Relaxed point defects in WMoO6 (Amm2)

Each is one defect in a periodic cell, named by the atoms that it adds and removes. Nearby atoms may have rearranged, and its site needn't be the most stable one. Unless it was free, the lattice is the bulk crystal's, which may come from another functional.

Nb in place of one W atom (Mo8NbO48W7, charge +1), loosely relaxed in r2SCAN:
64
Lattice="-7.3635 5.5122 -5.5589 -7.3635 5.5122 5.5589 7.3635 5.5122 -5.5589" pbc="T T T"
O 0.062 9.557 -9.475
O -1.864 8.295 -8.111
O 1.863 8.221 -8.034
Mo -3.66 8.314 -7.605
O -0.05 6.754 -6.785
O 0 9.625 -6.827
O -3.6 7.01 -6.489
O 3.712 7.004 -6.491
O -3.681 9.67 -6.545
O -3.733 12.514 -6.492
W 0 10.978 -5.684
O 1.833 5.573 -5.379
O -1.829 5.51 -5.289
Nb -7.369 5.659 -5.334
O -5.406 5.714 -5.257
O -1.848 11.026 -5.305
O -7.347 14.726 -5.344
O 5.406 5.657 -5.163
O -5.511 10.995 -5.238
Mo -3.652 5.616 -4.758
Mo 3.626 5.619 -4.754
Mo -3.675 11.032 -4.814
O 0.006 6.86 -4.031
O 0.002 9.584 -4.048
O -7.366 12.355 -3.968
O 0.054 4.107 -3.95
O -7.352 6.949 -3.861
O -7.359 9.649 -3.909
O -3.691 4.251 -3.707
O 3.586 4.254 -3.704
O -3.499 6.956 -3.665
O 3.471 6.96 -3.664
O -3.614 9.698 -3.712
O -3.662 12.376 -3.742
W 0.003 8.221 -2.917
W -7.364 8.356 -2.728
W -7.369 13.438 -2.584
O 1.84 2.712 -2.477
O -1.837 2.783 -2.544
O -9.243 8.305 -2.444
O -5.485 8.316 -2.425
O -1.673 8.494 -2.224
O 1.674 8.502 -2.212
Mo -3.688 2.799 -2.046
Mo -11.079 8.352 -1.995
Mo -3.648 8.353 -1.992
O 0 6.701 -1.32
O -7.368 6.841 -1.224
O 0.002 4.006 -1.119
O -7.372 9.545 -1.106
O -3.674 4.156 -0.987
O -3.622 7.002 -0.931
O -11.024 9.682 -0.919
O -3.686 9.679 -0.911
W 0 5.447 -0.091
O -5.512 5.518 0.249
W -7.361 10.767 0.189
O -1.849 5.478 0.32
Mo -3.689 5.519 0.744
O -7.364 6.903 1.514
O -3.75 4.184 1.844
O -3.694 6.862 1.818
W -7.362 8.057 2.829
O -7.413 6.685 4.179

Nb in place of one W atom (Mo8NbO48W7, charge +3), loosely relaxed in r2SCAN:
64
Lattice="-7.3635 5.5122 -5.5589 -7.3635 5.5122 5.5589 7.3635 5.5122 -5.5589" pbc="T T T"
O -1.828 8.326 -8.138
O 1.829 8.307 -8.112
Mo -3.67 8.304 -7.613
O -0.002 9.627 -6.854
O -0.017 6.748 -6.723
O -3.619 6.974 -6.531
O 3.664 6.965 -6.547
O -3.674 9.626 -6.518
O -3.744 12.48 -6.542
W 0 10.974 -5.698
O -1.832 5.509 -5.295
O 1.837 5.545 -5.325
O -5.443 5.562 -5.267
Nb -7.367 5.804 -5.327
O -1.85 11.029 -5.319
O -7.37 14.674 -5.325
O 5.443 5.544 -5.235
O -5.506 10.989 -5.246
Mo -3.65 5.604 -4.768
Mo 3.642 5.606 -4.766
Mo -3.673 11.038 -4.813
O -0.003 9.585 -4.071
O -0.009 6.849 -4.013
O -7.343 15.008 -4.042
O 0.033 4.122 -3.897
O -7.363 6.989 -3.88
O -7.356 9.665 -3.889
O -7.363 12.306 -3.912
O -3.678 12.412 -3.775
O -3.649 4.285 -3.672
O 3.617 4.289 -3.666
O -3.543 6.979 -3.723
O 3.545 6.986 -3.728
O -3.602 9.731 -3.683
W -0.002 8.228 -2.927
W -7.362 8.411 -2.677
O 1.849 2.737 -2.489
O -1.844 2.766 -2.527
W -7.367 13.382 -2.518
O -9.233 8.321 -2.44
O -5.49 8.314 -2.435
O -1.657 8.53 -2.191
O 1.658 8.526 -2.198
Mo -3.687 2.792 -2.06
Mo -11.078 8.347 -2.001
Mo -3.648 8.348 -1.995
O -0.003 6.723 -1.298
O -7.365 6.848 -1.225
O -0.003 4.02 -1.115
O -7.36 9.557 -1.068
O -3.676 4.109 -0.959
O -3.614 6.973 -0.972
O -11.004 9.637 -0.887
O -3.723 9.636 -0.88
W 0 5.46 -0.083
O -5.51 5.514 0.236
W -7.361 10.762 0.248
O -1.855 5.476 0.32
Mo -3.69 5.525 0.747
O -7.358 6.911 1.52
O -3.684 6.892 1.794
O -3.759 4.211 1.869
W -7.363 8.073 2.822
O -7.387 6.772 4.221

Nb in place of one W atom (Mo8NbO48W7, atomic moments summing to 0.8 μB), loosely relaxed in r2SCAN:
64
Lattice="-7.3635 5.5122 -5.5589 -7.3635 5.5122 5.5589 7.3635 5.5122 -5.5589" pbc="T T T"
O 0.01 9.588 -9.495
O -1.851 8.263 -7.99
O 1.857 8.254 -7.981
Mo -3.678 8.28 -7.538
O -0.001 6.863 -6.706
O 0.001 9.673 -6.741
O -3.679 9.623 -6.459
O -3.677 12.449 -6.452
O -3.663 6.946 -6.444
O 3.685 6.946 -6.445
O -5.435 5.536 -5.23
O -1.847 5.499 -5.225
O 1.854 5.53 -5.211
O 5.439 5.499 -5.245
O -5.506 11.03 -5.216
O -1.849 11.026 -5.217
Mo -3.682 11.029 -4.759
Mo -3.672 5.52 -4.743
Mo 3.678 5.519 -4.742
O 0.001 9.606 -3.985
O 0.012 4.126 -3.94
O -7.38 6.945 -3.933
O -0.013 6.899 -3.934
O -7.359 9.64 -3.94
O -7.362 12.404 -3.936
O -3.684 4.173 -3.663
O 3.675 4.173 -3.661
O -3.653 6.868 -3.659
O 3.697 6.867 -3.658
O -3.682 9.69 -3.673
O -3.677 12.367 -3.675
W -7.365 8.291 -2.799
W -0.001 8.292 -2.808
W -7.362 13.759 -2.799
O -1.86 2.778 -2.465
O 1.865 2.766 -2.454
O 1.865 8.252 -2.464
O -9.215 8.297 -2.417
O -5.508 8.27 -2.438
O -1.86 8.275 -2.444
Mo -3.682 2.768 -1.979
Mo -11.042 8.271 -1.979
Mo -3.689 8.271 -1.979
O -0.004 1.418 -1.256
O 0.001 4.166 -1.171
O -7.364 6.865 -1.185
O 0 6.859 -1.176
O 0.017 9.599 -1.248
O -7.345 9.668 -1.148
O -3.678 4.111 -0.901
O -3.681 6.936 -0.892
O -11.048 9.612 -0.891
O -3.707 9.611 -0.892
W -7.364 5.514 -0.045
W 0.001 5.514 -0.033
W -7.361 11.023 -0.003
O -5.512 5.516 0.341
O -1.854 5.515 0.345
Mo -3.681 5.516 0.8
O -7.364 6.934 1.57
O -3.682 4.177 1.884
O -3.679 6.855 1.884
W -7.362 8.249 2.748
Nb -7.362 5.519 5.494

Nb in place of one W atom (Mo8NbO48W7, charge +2, atomic moments summing to 0.9 μB), loosely relaxed in r2SCAN:
64
Lattice="-7.3635 5.5122 -5.5589 -7.3635 5.5122 5.5589 7.3635 5.5122 -5.5589" pbc="T T T"
Nb -0.001 10.982 -10.556
O -1.845 8.214 -8.026
O 1.847 8.21 -8.023
Mo -3.698 8.241 -7.551
Mo 3.696 8.24 -7.553
O -0.003 9.671 -6.818
O 0.001 6.865 -6.687
O 3.669 6.922 -6.456
O -3.68 9.588 -6.49
O -3.742 12.459 -6.483
O -3.653 6.927 -6.449
W 0 10.983 -5.639
W 0 5.484 -5.527
O -1.836 5.494 -5.255
O 1.839 5.501 -5.262
O -1.856 11.011 -5.267
O -5.44 5.515 -5.24
O 5.441 5.508 -5.231
O -5.512 10.952 -5.211
Mo -3.673 10.996 -4.771
Mo -3.649 5.54 -4.721
Mo 3.647 5.537 -4.72
O -0.004 9.5 -4.08
O 0.01 4.119 -4.006
O -7.362 14.94 -3.99
O -0.007 6.78 -3.928
O -7.359 9.583 -3.913
O -7.367 12.282 -3.891
O -7.364 6.902 -3.8
O 3.65 4.19 -3.653
O -3.554 6.897 -3.653
O 3.555 6.892 -3.651
O -3.616 9.666 -3.666
O -3.671 12.346 -3.705
O -3.652 4.197 -3.649
W -0.003 8.198 -2.891
W -7.366 8.373 -2.652
W -7.366 13.553 -2.693
O -1.82 2.706 -2.443
O 1.822 2.695 -2.432
O -9.23 8.28 -2.409
O -5.497 8.277 -2.405
O -1.678 8.481 -2.187
O 1.677 8.477 -2.187
Mo -11.082 8.309 -1.965
Mo -3.65 8.309 -1.962
O -0.007 10.949 -1.591
O 0.003 4.037 -1.16
O -0.007 6.765 -1.193
O -7.363 6.876 -1.152
O -7.364 9.65 -1.149
O -3.675 4.073 -0.932
O -3.615 6.949 -0.918
O -10.993 9.615 -0.868
O -3.732 9.613 -0.864
W -0.001 5.424 -0.056
O -5.506 5.496 0.291
O -1.849 5.432 0.35
Mo -3.69 5.48 0.788
O -7.363 6.906 1.564
O -3.748 4.143 1.884
O -3.686 6.826 1.858
W -7.364 8.268 2.673
O -7.37 6.745 4.301

Nb in place of one W atom (Mo18NbO108W17, charge -1), loosely relaxed in r2SCAN:
144
Lattice="-7.3635 8.2683 -8.3383 -7.3635 8.2683 8.3383 7.3635 8.2683 -8.3383" pbc="T T T"
O 0.002 15.107 -15.038
O -1.852 13.772 -13.538
O 1.852 13.771 -13.536
O 0.001 12.371 -12.268
O 0 15.18 -12.274
O -3.669 12.439 -12.024
O -3.682 15.126 -12.009
O -3.679 17.947 -12.009
O -3.67 20.634 -12.025
O -1.849 11.027 -10.776
O 1.85 11.025 -10.774
O -1.85 16.536 -10.761
Mo -3.683 11.032 -10.32
Mo 3.684 11.032 -10.32
Mo -3.681 16.536 -10.316
O -0.002 9.625 -9.5
O 0.001 12.422 -9.496
O -0.001 15.131 -9.502
O -3.655 9.697 -9.239
O 3.665 9.697 -9.239
O -3.683 12.38 -9.243
O 3.683 12.381 -9.243
O -3.679 15.194 -9.236
O -3.681 17.879 -9.237
W 0 13.778 -8.365
O -5.433 8.275 -7.995
O -1.838 8.266 -7.99
O 1.838 8.271 -7.989
O 5.433 8.26 -8
O -5.511 13.782 -7.989
O -1.851 13.78 -7.988
O 1.852 13.78 -7.988
O -5.511 19.292 -7.989
Mo -3.68 8.268 -7.513
Mo 3.678 8.267 -7.514
Mo -3.682 13.776 -7.541
Mo -3.683 19.296 -7.541
O 0.001 6.853 -6.707
O -7.366 9.697 -6.701
O -0.001 9.683 -6.706
O -7.364 12.401 -6.718
O 0 12.389 -6.717
O -7.363 15.184 -6.722
O 0 15.184 -6.737
O -7.365 17.89 -6.721
O -7.364 20.672 -6.718
O -3.68 12.436 -6.461
O -3.683 15.122 -6.465
O -3.682 17.951 -6.465
O -3.682 20.637 -6.461
O -3.66 6.917 -6.434
O 3.658 6.917 -6.434
O -3.658 9.621 -6.435
O 3.662 9.62 -6.437
W -7.364 11.045 -5.579
W 0 11.042 -5.57
W -7.364 16.537 -5.587
W -7.363 22.028 -5.578
O -1.849 5.498 -5.192
O 1.85 5.499 -5.191
O -9.215 11.034 -5.199
O -5.512 11.032 -5.2
O -1.849 11.038 -5.191
O 1.85 11.038 -5.191
O -9.216 16.537 -5.217
O -5.511 16.537 -5.217
O -1.854 16.536 -5.222
Mo -3.683 5.519 -4.757
Mo 3.684 5.519 -4.757
Mo -3.683 11.016 -4.757
Mo 3.684 11.016 -4.757
Mo -3.683 16.536 -4.765
O -0.002 15.132 -3.984
O 0.002 4.116 -3.93
O 0 6.915 -3.935
O -7.364 9.622 -3.937
O -0.001 9.62 -3.935
O -7.365 12.432 -3.93
O -0.002 12.421 -3.93
O -7.366 15.143 -3.944
O -7.363 17.929 -3.943
O -3.692 4.171 -3.686
O -3.683 6.858 -3.671
O -3.681 9.679 -3.67
O -3.694 12.366 -3.687
O -11.041 15.197 -3.685
O -3.685 15.196 -3.686
O -11.042 17.878 -3.686
O -3.686 17.877 -3.686
W -7.364 8.268 -2.805
W 0 8.268 -2.8
W -7.365 13.793 -2.801
W -0.001 13.811 -2.807
W -7.363 19.28 -2.8
O -1.869 2.771 -2.464
O 1.869 2.768 -2.46
O -1.87 13.77 -2.459
O 1.87 13.764 -2.466
O -5.513 8.269 -2.423
O -1.852 8.268 -2.422
O 1.852 8.269 -2.422
O -9.214 13.78 -2.435
O -5.515 13.776 -2.439
Mo -3.682 8.267 -1.977
Mo -11.049 13.772 -1.982
Mo -3.682 13.772 -1.982
O -0.004 1.424 -1.244
O 0.001 4.172 -1.173
O 0 6.875 -1.156
O -7.364 9.673 -1.163
O -0.001 9.66 -1.155
O -7.365 12.382 -1.158
O -0.001 12.363 -1.173
O 0.007 15.109 -1.242
O -7.362 15.179 -1.161
O -3.682 6.926 -0.898
O -3.684 9.611 -0.899
O -11.046 12.425 -0.903
O -3.68 12.425 -0.904
O -11.029 15.109 -0.901
O -3.71 15.108 -0.902
W 0 5.511 -0.029
W -7.364 11.027 -0.026
W -0.001 11.025 -0.029
W -7.364 16.536 -0.023
O -1.852 5.513 0.349
O -1.853 11.023 0.349
O -9.215 11.024 0.35
O -5.512 11.025 0.35
Mo -3.681 5.508 0.797
Mo -3.681 11.028 0.797
O -7.365 9.621 1.601
O -7.363 12.415 1.622
O -3.681 4.168 1.877
O -3.682 6.854 1.874
O -3.681 9.682 1.873
O -3.683 12.368 1.877
W -7.364 8.269 2.739
W -7.363 13.764 2.768
O -5.51 8.269 3.117
Mo -3.681 8.268 3.573
O -7.363 9.674 4.353
W -7.363 10.995 5.531
Nb -7.365 8.268 8.263

As in place of one W atom (AsMo8O48W7, charge -1), loosely relaxed in r2SCAN:
64
Lattice="-7.3635 5.5122 -5.5589 -7.3635 5.5122 5.5589 7.3635 5.5122 -5.5589" pbc="T T T"
O 0.005 9.626 -9.534
O -1.835 8.263 -7.988
O 1.839 8.258 -7.984
Mo -3.677 8.281 -7.552
Mo -3.677 13.774 -7.553
O 0.001 6.851 -6.659
O 0.001 9.676 -6.731
O -3.672 6.934 -6.468
O 3.68 6.935 -6.469
O -3.67 9.622 -6.466
O -3.671 12.435 -6.463
W 0 11.021 -5.581
W 0 5.509 -5.502
O -5.609 5.515 -5.275
O 5.611 5.502 -5.276
O -5.507 11.024 -5.217
O -1.851 11.023 -5.21
O -1.876 5.508 -5.136
O 1.879 5.518 -5.131
Mo -3.771 5.515 -4.804
Mo 3.77 5.515 -4.803
Mo -3.684 11.028 -4.77
O -7.369 6.897 -3.975
O 0.006 4.042 -3.856
O -0.004 6.976 -3.851
O -7.36 9.621 -3.939
O 0.004 9.645 -3.942
O -7.363 12.414 -3.932
O -3.766 4.18 -3.707
O 3.762 4.182 -3.703
O -3.763 6.851 -3.708
O 3.778 6.853 -3.71
O -3.696 9.688 -3.685
O -3.69 12.369 -3.69
W -7.363 8.24 -2.829
W -7.362 13.799 -2.827
W 0.001 8.361 -2.723
O -1.889 2.767 -2.452
O 1.893 8.255 -2.454
O 1.891 2.762 -2.446
O -9.198 8.279 -2.424
O -5.528 8.271 -2.428
O -1.89 8.264 -2.447
Mo -3.685 2.769 -1.994
Mo -3.687 8.263 -1.994
O -0.002 1.353 -1.171
O -7.365 6.856 -1.172
O 0.007 9.665 -1.17
O -0.002 4.147 -1.138
O 0.003 6.868 -1.142
O -7.36 9.678 -1.097
O -3.688 4.11 -0.907
O -3.692 6.924 -0.904
O -11.039 9.611 -0.915
O -3.694 9.612 -0.914
As -0.001 11.022 -0.101
W 0 5.509 -0.017
O -5.511 5.513 0.347
O -1.855 5.512 0.343
Mo -3.68 5.516 0.789
O -7.364 6.884 1.62
O -3.67 4.177 1.873
O -3.669 6.858 1.87
W -7.363 8.171 2.836

As in place of one W atom (AsMo8O48W7, charge +1), loosely relaxed in r2SCAN:
64
Lattice="-7.3635 5.5122 -5.5589 -7.3635 5.5122 5.5589 7.3635 5.5122 -5.5589" pbc="T T T"
O 0.039 9.663 -9.289
O -1.861 8.184 -8.052
O 1.867 8.163 -8.03
Mo -3.684 8.284 -7.597
O 0.001 9.578 -6.769
O -3.684 9.656 -6.556
O -3.635 6.987 -6.464
O 3.66 6.981 -6.465
O -3.735 12.521 -6.473
W -0.002 10.975 -5.676
As -7.363 5.924 -5.38
O -1.85 11.023 -5.311
O -1.84 5.448 -5.23
O 1.842 5.455 -5.248
O -5.532 5.808 -5.189
O 5.534 5.801 -5.173
O -5.52 10.985 -5.236
O -7.366 15.134 -5.191
Mo -3.746 5.6 -4.778
Mo 3.746 5.603 -4.778
Mo -3.676 11.008 -4.819
O 0 6.85 -4.038
O -7.361 6.987 -3.996
O -0.001 9.574 -4.039
O -7.364 12.459 -4.045
O 0.009 4.061 -3.92
O -7.36 9.678 -3.873
O -3.77 4.22 -3.74
O 3.762 4.222 -3.741
O -3.516 6.907 -3.656
O 3.509 6.908 -3.656
O -3.616 9.657 -3.738
O -3.663 12.335 -3.73
W 0.002 8.207 -2.919
W -7.36 8.35 -2.734
W -7.364 13.536 -2.671
O -1.855 2.719 -2.507
O 1.859 2.708 -2.495
O -9.239 8.285 -2.451
O -5.49 8.289 -2.445
O -1.684 8.459 -2.233
O 1.684 8.462 -2.227
Mo -3.68 2.768 -2.037
Mo -11.081 8.338 -2.001
Mo -3.64 8.338 -2.001
O -0.004 6.699 -1.321
O -7.368 6.789 -1.285
O -7.371 12.228 -1.224
O 0 3.991 -1.114
O -7.371 9.519 -1.126
O -3.672 4.142 -0.997
O -3.629 7.007 -0.916
O -11.065 9.693 -0.947
O -3.655 9.691 -0.948
W -0.002 5.434 -0.103
W -7.363 10.876 0.055
O -5.512 5.512 0.246
O -1.843 5.471 0.324
Mo -3.691 5.495 0.741
O -7.365 6.879 1.514
O -3.749 4.144 1.82
O -3.694 6.821 1.831
W -7.364 8.135 2.744
O -7.372 6.622 4.216

As in place of one W atom (AsMo8O48W7, charge +3), loosely relaxed in r2SCAN:
64
Lattice="-7.3635 5.5122 -5.5589 -7.3635 5.5122 5.5589 7.3635 5.5122 -5.5589" pbc="T T T"
O 0.059 9.668 -9.267
O -1.81 8.284 -8.12
O 1.816 8.259 -8.094
Mo -3.663 8.293 -7.636
O 0 9.472 -6.701
O -3.664 9.658 -6.598
O -3.616 6.997 -6.502
O 3.665 6.995 -6.507
O -3.745 12.547 -6.484
W 0 10.934 -5.709
As -7.366 6.089 -5.368
O -5.63 5.727 -5.266
O 5.634 5.685 -5.256
O -5.504 10.962 -5.26
O -1.849 11.042 -5.328
O -1.855 5.444 -5.208
O 1.859 5.48 -5.231
O -7.377 15.182 -4.976
Mo -3.743 5.6 -4.828
Mo 3.719 5.601 -4.827
Mo -3.671 11.01 -4.825
O -0.006 6.919 -4.143
O -7.376 7.139 -4.054
O -0.001 9.649 -3.994
O -7.365 12.38 -4.017
O 0.026 4.149 -3.788
O -3.798 4.235 -3.792
O 3.771 4.237 -3.79
O -3.589 9.649 -3.76
O -7.364 9.755 -3.762
O -3.609 6.902 -3.71
O 3.614 6.909 -3.712
O -3.692 12.331 -3.721
W 0.002 8.219 -2.963
W -7.358 8.419 -2.648
O 1.864 2.738 -2.506
O -1.857 2.763 -2.536
W -7.369 13.303 -2.517
O -9.234 8.324 -2.408
O -5.492 8.315 -2.422
O -1.669 8.44 -2.228
O 1.67 8.437 -2.232
Mo -3.693 2.783 -2.079
Mo -11.087 8.36 -2.007
Mo -3.63 8.358 -2.009
O -0.003 6.62 -1.375
O -7.365 6.71 -1.363
O -7.38 12.073 -1.263
O -0.001 3.909 -1.02
O -3.69 4.143 -1.036
O -7.355 9.439 -0.961
O -11.084 9.724 -0.966
O -3.651 9.719 -0.969
O -3.622 7.034 -0.927
W -0.001 5.429 -0.094
O -5.512 5.53 0.228
O -1.859 5.452 0.301
W -7.37 10.723 0.299
Mo -3.694 5.501 0.735
O -7.361 6.963 1.487
O -3.773 4.146 1.807
O -3.67 6.827 1.834
W -7.363 8.051 2.847
O -7.378 6.609 4.144

As in place of one W atom (AsMo8O48W7, atomic moments summing to 0.8 μB), loosely relaxed in r2SCAN:
64
Lattice="-7.3635 5.5122 -5.5589 -7.3635 5.5122 5.5589 7.3635 5.5122 -5.5589" pbc="T T T"
O 0.01 9.696 -9.425
O 1.844 8.246 -7.973
O -1.837 8.254 -7.976
Mo -3.676 8.281 -7.554
O 0 6.769 -6.695
O 0.004 9.634 -6.675
O -3.681 6.933 -6.469
O 3.691 6.933 -6.47
O -3.675 9.622 -6.47
O -3.683 12.455 -6.48
W 0 11.019 -5.579
As -7.361 5.736 -5.485
O -5.609 5.5 -5.305
O 5.615 5.49 -5.308
O -1.869 5.474 -5.164
O 1.874 5.484 -5.161
O -5.511 11.03 -5.221
O -1.855 11.031 -5.218
Mo -3.739 5.522 -4.812
Mo 3.743 5.525 -4.813
Mo -3.684 11.021 -4.773
O -7.369 6.886 -4.009
O -7.364 12.465 -3.983
O 0.006 4.044 -3.886
O -0.006 6.924 -3.941
O -7.357 9.607 -3.939
O 0.009 9.622 -3.934
O -3.77 4.192 -3.717
O 3.772 4.203 -3.71
O -3.721 6.861 -3.721
O 3.738 6.869 -3.727
O -3.683 9.676 -3.689
O -3.692 12.362 -3.697
W -7.363 8.262 -2.809
W 0.001 8.262 -2.808
W -7.361 13.812 -2.822
O -1.89 2.774 -2.474
O 1.898 2.773 -2.473
O -5.523 8.246 -2.453
O -9.203 8.258 -2.454
O -1.831 8.325 -2.384
O 1.834 8.313 -2.385
Mo -3.683 2.768 -1.996
Mo -11.043 8.279 -2.004
Mo -3.683 8.279 -2.004
O 0.001 4.179 -1.152
O -7.37 6.824 -1.206
O 0 6.879 -1.19
O 0.006 1.444 -1.141
O -7.361 9.592 -1.145
O -0.001 9.745 -0.985
O -3.681 4.11 -0.912
O -3.673 6.941 -0.924
O -11.018 9.619 -0.927
O -3.713 9.617 -0.926
W 0 5.541 -0.035
W -7.362 10.949 0.009
O -5.504 5.53 0.335
O -1.849 5.514 0.341
Mo -3.68 5.515 0.785
O -7.363 6.873 1.632
O -3.69 4.176 1.876
O -3.66 6.86 1.856
W -7.362 8.182 2.826

As in place of one W atom (AsMo8O48W7, charge +2, atomic moments summing to 0.9 μB), loosely relaxed in r2SCAN:
64
Lattice="-7.3635 5.5122 -5.5589 -7.3635 5.5122 5.5589 7.3635 5.5122 -5.5589" pbc="T T T"
O 0.054 9.684 -9.287
O 1.824 8.242 -8.075
O -1.818 8.271 -8.102
Mo -3.662 8.302 -7.631
O 0.002 9.524 -6.737
O -3.67 9.662 -6.584
O -3.608 6.999 -6.507
O 3.648 6.992 -6.512
O -3.742 12.533 -6.489
W -0.003 10.945 -5.693
As -7.365 6.004 -5.364
O -5.584 5.791 -5.253
O -5.511 10.97 -5.251
O -1.85 11.035 -5.318
O -1.85 5.442 -5.222
O 1.854 5.463 -5.245
O 5.587 5.77 -5.237
O -7.363 15.126 -5.077
Mo -3.753 5.614 -4.816
Mo 3.75 5.617 -4.815
Mo -3.675 11.018 -4.824
O -0.001 6.866 -4.083
O -7.367 7.03 -4.004
O -0.002 9.607 -4.018
O -7.366 12.377 -3.997
O 0.021 4.09 -3.849
O -3.792 4.248 -3.771
O 3.774 4.251 -3.769
O -7.362 9.694 -3.826
O -3.567 6.92 -3.7
O 3.564 6.926 -3.703
O -3.601 9.667 -3.743
O -3.684 12.351 -3.74
W 0.002 8.204 -2.946
W -7.359 8.371 -2.689
O 1.862 2.734 -2.502
O -1.857 2.752 -2.524
W -7.367 13.346 -2.535
O -9.238 8.309 -2.431
O -5.491 8.306 -2.432
O -1.671 8.454 -2.228
O 1.67 8.455 -2.226
Mo -3.698 2.788 -2.072
Mo -11.083 8.354 -2.008
Mo -3.635 8.353 -2.009
O -0.006 6.657 -1.343
O -7.369 6.75 -1.317
O -7.38 12.132 -1.228
O -0.003 3.943 -1.056
O -3.687 4.146 -1.023
O -7.363 9.469 -1.035
O -11.074 9.709 -0.957
O -3.649 9.706 -0.958
O -3.624 7.02 -0.931
W -0.003 5.431 -0.09
O -5.514 5.526 0.24
W -7.363 10.734 0.24
O -1.855 5.457 0.31
Mo -3.693 5.507 0.736
O -7.365 6.913 1.52
O -3.764 4.159 1.819
O -3.677 6.842 1.819
W -7.364 8.064 2.831
O -7.377 6.618 4.186

Sb in place of one Mo atom (Mo7O48SbW8, charge -1), loosely relaxed in r2SCAN:
64
Lattice="-7.3635 5.5122 -5.5589 -7.3635 5.5122 5.5589 7.3635 5.5122 -5.5589" pbc="T T T"
O -0.069 9.6 -9.508
O -1.885 8.251 -7.972
O 1.785 8.262 -7.954
Mo -3.682 8.261 -7.534
O -0.054 6.855 -6.73
O -0.036 9.671 -6.724
O 3.69 7.005 -6.543
O -3.683 9.606 -6.465
O -3.684 12.458 -6.455
O -3.672 6.885 -6.414
W -0.01 11.021 -5.585
O 1.866 5.525 -5.287
O 5.492 5.497 -5.28
O -5.511 11.026 -5.204
O -1.856 11.023 -5.203
O -5.587 5.54 -5.101
O -1.782 5.495 -5.097
Sb -3.684 5.516 -4.856
Mo 3.679 5.514 -4.828
Mo -3.684 11.028 -4.749
O -7.371 9.626 -3.951
O 0.011 9.628 -3.951
O 0.092 4.093 -3.944
O -7.466 6.928 -3.944
O 0.075 6.929 -3.944
O -7.376 12.413 -3.947
O 3.667 4.179 -3.712
O 3.688 6.846 -3.71
O -3.687 9.686 -3.683
O -3.682 12.369 -3.684
O -3.706 4.079 -3.618
O -3.668 6.954 -3.62
W -7.37 8.277 -2.805
W 0.001 8.278 -2.804
W -7.367 13.765 -2.805
O 1.88 2.722 -2.398
O -1.793 2.775 -2.416
O -9.249 8.302 -2.4
O -5.576 8.253 -2.411
O -1.788 8.272 -2.398
O 1.882 8.288 -2.411
Mo -3.683 2.885 -2.068
Mo -3.683 8.144 -2.069
Mo -11.048 8.285 -1.974
O 0.021 1.347 -1.173
O 0.031 4.159 -1.164
O -7.399 6.857 -1.169
O 0.03 6.859 -1.167
O -7.4 9.67 -1.169
O 0.051 9.673 -1.169
O -3.691 9.538 -0.99
O -3.683 4.136 -0.883
O -3.68 6.89 -0.885
O -11.059 9.665 -0.858
W 0.005 5.51 -0.025
W -7.37 11.02 -0.025
O -5.518 5.513 0.341
O -1.849 5.51 0.343
Mo -3.684 5.515 0.792
O -7.358 6.904 1.61
O -3.685 4.182 1.889
O -3.682 6.848 1.888
W -7.362 8.255 2.754
W -7.363 5.511 5.533

Sb in place of one Mo atom (Mo7O48SbW8, charge +1), loosely relaxed in r2SCAN:
64
Lattice="-7.3635 5.5122 -5.5589 -7.3635 5.5122 5.5589 7.3635 5.5122 -5.5589" pbc="T T T"
O -0.045 9.63 -9.54
O 1.934 8.396 -8.126
O -1.842 8.288 -7.972
Mo -3.685 8.367 -7.625
Mo -3.686 13.671 -7.578
O 0.118 6.885 -6.775
O 0.042 9.669 -6.726
O 3.669 6.906 -6.482
O -3.692 6.984 -6.462
O -3.679 9.663 -6.516
O -3.683 12.359 -6.486
W 0.005 11.014 -5.574
O -5.591 5.548 -5.274
O -1.777 5.532 -5.328
Sb -3.682 5.527 -5.204
O 1.889 5.505 -5.209
O 5.471 5.496 -5.245
O -5.525 10.995 -5.204
O -1.842 10.996 -5.199
Mo 3.684 5.512 -4.782
Mo -3.686 10.988 -4.74
O 0.027 4.123 -3.977
O -7.441 6.9 -3.964
O 0.04 6.9 -3.969
O -7.361 9.589 -3.939
O -0.004 9.587 -3.941
O -7.335 12.454 -3.943
O 3.69 4.158 -3.683
O 3.7 6.858 -3.68
O -3.684 9.607 -3.711
O -3.686 12.33 -3.673
O -3.645 6.421 -3.455
O -3.666 4.839 -3.372
W -7.348 8.231 -2.813
W -0.023 8.23 -2.815
W -7.335 13.816 -2.825
O -1.936 2.869 -2.554
O -5.478 8.162 -2.513
O -1.887 8.189 -2.491
O 1.841 2.79 -2.423
O 1.859 8.225 -2.405
O -9.225 8.25 -2.383
Mo -3.687 2.793 -1.92
Mo -3.687 8.193 -1.946
O -0.099 1.372 -1.216
O -0.052 4.155 -1.165
O -7.347 6.853 -1.157
O -0.021 6.851 -1.16
O -7.276 9.668 -1.213
O -0.051 9.669 -1.213
O -3.698 9.568 -0.915
O -3.683 6.909 -0.809
O -11.069 9.507 -0.811
O -3.686 4.035 -0.738
W -7.327 11.032 -0.091
W -0.032 11.033 -0.088
W -0.013 5.501 -0.015
O -5.518 5.511 0.425
O -1.851 5.509 0.425
Mo -3.686 5.508 0.875
O -7.394 6.944 1.618
O -3.683 6.874 1.925
O -3.685 4.194 1.993
W -7.399 8.307 2.735
